Relaxed structures: Pm-3m RuAl(100) on F-43m CdS(100)

4 cells of RuAl(100) on 2 of CdS(100), with [001] along [001]; the film is strained by −1.6% and −1.6% in the plane and +1.8% along its normal. The learned potential PET-MAD placed the film on the substrate, for up to three pairs of terminations. DFT then relaxed up to 6 Å on each side of the interface, with the rest of the substrate held and the rest of the film rigid, and the same atoms of each slab alone.

The interface (16 Al, 16 Cd, 16 Ru and 16 S atoms), relaxed in r2SCAN+rVV10:
64
Lattice="4.1451 4.1451 0 -4.1451 4.1451 0 0 0 46.08" pbc="T T F"
Cd 0.002 8.282 6.692
S -1.817 4.143 6.893
S 1.823 4.144 6.896
Cd -2.072 2.071 8.386
Cd -2.072 6.214 8.384
S 0.001 2.061 9.869
S 0 6.23 9.869
Cd 0 0 11.319
Cd 0 4.145 11.319
S -2.072 4.145 12.784
S 2.072 4.145 12.784
Cd -2.072 2.072 14.25
Cd 2.073 2.073 14.25
S 0 2.072 15.715
S 0 6.218 15.715
Cd 0 0 17.181
Cd 0 4.145 17.181
S -2.072 4.145 18.646
S 2.072 4.145 18.646
Cd -2.072 2.072 20.112
Cd 2.072 2.072 20.112
S 0 2.072 21.577
S 0 6.218 21.577
Cd 0 0 23.043
Cd 0 4.145 23.043
S 2.055 3.929 24.411
S -2.025 4.321 24.578
Cd 1.989 6.178 25.478
Cd 1.731 3.385 26.884
Cd -1.245 4.738 27.13
S -0.2 1.617 27.175
S 0.829 6.706 27.952
Ru -1.223 2.64 29.01
Ru -3.334 4.67 28.975
Ru 0.824 4.707 29.101
Ru -1.173 6.739 29.106
Al 2.921 4.693 30.546
Al 0.845 2.59 30.608
Al -1.237 4.692 30.571
Al 0.863 6.762 30.661
Ru -1.221 2.614 32.079
Ru -3.3 4.686 32.08
Ru 0.851 4.681 32.094
Ru -1.224 6.762 32.099
Al 0.846 2.608 33.601
Al -1.227 4.681 33.593
Al 2.925 4.692 33.596
Al 0.854 6.758 33.603
Ru -1.224 2.611 35.104
Ru -3.296 4.684 35.104
Ru 0.849 4.684 35.104
Ru -1.224 6.756 35.104
Al 0.849 2.611 36.579
Al -1.224 4.683 36.579
Al 2.921 4.683 36.579
Al 0.849 6.756 36.579
Ru -1.224 2.609 38.133
Ru -3.297 4.682 38.133
Ru 0.848 4.682 38.133
Ru -1.224 6.754 38.133
Al 0.849 2.612 39.441
Al -1.223 4.684 39.441
Al 2.922 4.684 39.441
Al 0.849 6.757 39.441

The slab of F-43m CdS(100) alone (16 Cd and 16 S atoms), relaxed in r2SCAN+rVV10:
32
Lattice="4.1451 4.1451 0 -4.1451 4.1451 0 0 0 34.56" pbc="T T F"
Cd 0.002 8.282 6.79
S -1.817 4.143 6.991
S 1.823 4.144 6.995
Cd -2.072 2.071 8.484
Cd -2.072 6.214 8.482
S 0.001 2.061 9.967
S 0 6.23 9.966
Cd 0 0 11.417
Cd 0 4.145 11.417
S -2.072 4.145 12.882
S 2.072 4.145 12.882
Cd -2.072 2.072 14.348
Cd 2.073 2.073 14.348
S 0 2.072 15.813
S 0 6.218 15.813
Cd 0 0 17.279
Cd 0 4.145 17.279
S -2.072 4.145 18.744
S 2.072 4.145 18.744
Cd -2.072 2.072 20.21
Cd 2.072 2.072 20.21
S 0 2.072 21.675
S 0 6.218 21.675
Cd 0 0 23.141
Cd 0 4.145 23.141
S -2.06 4.147 24.597
S 2.059 4.147 24.597
Cd -2.074 2.075 26.07
Cd 2.071 2.075 26.069
S -0.001 1.825 27.569
S -0.002 6.473 27.568
Cd -0.003 4.149 27.789

The strained slab of Pm-3m RuAl(100) alone (16 Al and 16 Ru atoms), relaxed in r2SCAN+rVV10:
32
Lattice="4.1451 4.1451 0 -4.1451 4.1451 0 0 0 24" pbc="T T F"
Ru -0.964 2.623 6.859
Ru 0.857 4.443 6.859
Ru -3.288 4.948 6.859
Ru -1.468 6.768 6.859
Al 0.857 6.768 8.054
Al -1.216 4.695 8.334
Al 2.929 4.696 8.333
Al 0.857 2.623 8.537
Ru -1.264 2.623 9.798
Ru -3.288 4.647 9.797
Ru 0.857 4.743 9.798
Ru -1.168 6.768 9.797
Al 0.856 2.623 11.299
Al -1.216 4.696 11.319
Al 2.929 4.695 11.319
Al 0.856 6.768 11.351
Ru -1.216 2.623 12.811
Ru -3.289 4.696 12.811
Ru 0.856 4.696 12.811
Ru -1.216 6.768 12.811
Al 0.856 2.622 14.287
Al -1.216 4.695 14.287
Al 2.929 4.695 14.287
Al 0.856 6.767 14.287
Ru -1.217 2.621 15.84
Ru -3.29 4.693 15.84
Ru 0.856 4.693 15.84
Ru -1.217 6.766 15.84
Al 0.857 2.623 17.149
Al -1.216 4.696 17.149
Al 2.929 4.696 17.149
Al 0.857 6.769 17.149

The interface (16 Al, 16 Cd, 16 Ru and 16 S atoms), relaxed in r2SCAN+rVV10:
64
Lattice="4.1451 4.1451 0 -4.1451 4.1451 0 0 0 48" pbc="T T F"
S 1.972 4.136 6.706
Cd 2.097 2.537 8.465
Cd 2.101 5.748 8.453
S 0.008 2.068 9.868
S 0.016 6.221 9.864
Cd -4.126 4.144 11.341
Cd -0.021 4.146 11.336
S -2.072 4.145 12.794
S 2.072 4.145 12.794
Cd -2.072 2.072 14.26
Cd 2.073 2.073 14.26
S 0 2.072 15.725
S 0 6.218 15.725
Cd 0 0 17.191
Cd 0 4.145 17.191
S -2.072 4.145 18.656
S 2.072 4.145 18.656
Cd -2.072 2.072 20.122
Cd 2.072 2.072 20.122
S 0 2.072 21.587
S 0 6.218 21.587
Cd 0 0 23.053
Cd 0 4.145 23.053
S -2.072 4.145 24.518
S 2.072 4.145 24.518
Cd 2.067 2.073 25.937
Cd 2.069 6.218 26
S 0.043 2.074 27.425
S -0.052 6.218 27.421
Cd -0.01 4.148 28.96
Cd 4.133 4.145 28.96
S 2.063 6.22 30.04
Ru 0.036 2.075 30.968
Ru 2.062 4.129 30.968
Ru -2.083 4.167 30.968
Ru -0.056 6.22 30.969
Al -0.011 4.147 32.476
Al 4.134 4.147 32.477
Al 2.062 6.22 32.542
Al 2.062 2.075 32.556
Ru -0.018 2.075 33.99
Ru -2.083 4.141 33.998
Ru 2.062 4.154 33.998
Ru -0.003 6.22 33.99
Al 2.062 2.075 35.506
Al -0.011 4.147 35.506
Al 4.134 4.147 35.506
Al 2.062 6.22 35.518
Ru -0.011 2.075 37.005
Ru -2.083 4.147 37.005
Ru 2.062 4.147 37.005
Ru -0.011 6.22 37.005
Al 2.062 2.074 38.48
Al -0.011 4.147 38.48
Al 4.134 4.147 38.48
Al 2.062 6.219 38.48
Ru -0.011 2.073 40.034
Ru -2.084 4.145 40.034
Ru 2.061 4.145 40.034
Ru -0.011 6.218 40.034
Al 2.062 2.075 41.343
Al -0.01 4.148 41.343
Al 4.135 4.148 41.343
Al 2.062 6.221 41.343
